Relaxed crystal structures

MgFe4 (I4/m), relaxed in r2SCAN:
{"group": "I4/m", "cell": {"a": 6.737, "c": 2.884}, "sites": [["Mg", "2a", 0, 0, 0], ["Fe", "8h", 0.1776, 0.385, 0]]}

Fe4Al (I4/m), relaxed in r2SCAN:
{"group": "I4/m", "cell": {"a": 6.452, "c": 2.893}, "sites": [["Al", "2a", 0, 0, 0], ["Fe", "8h", 0.1905, 0.3918, 0]]}
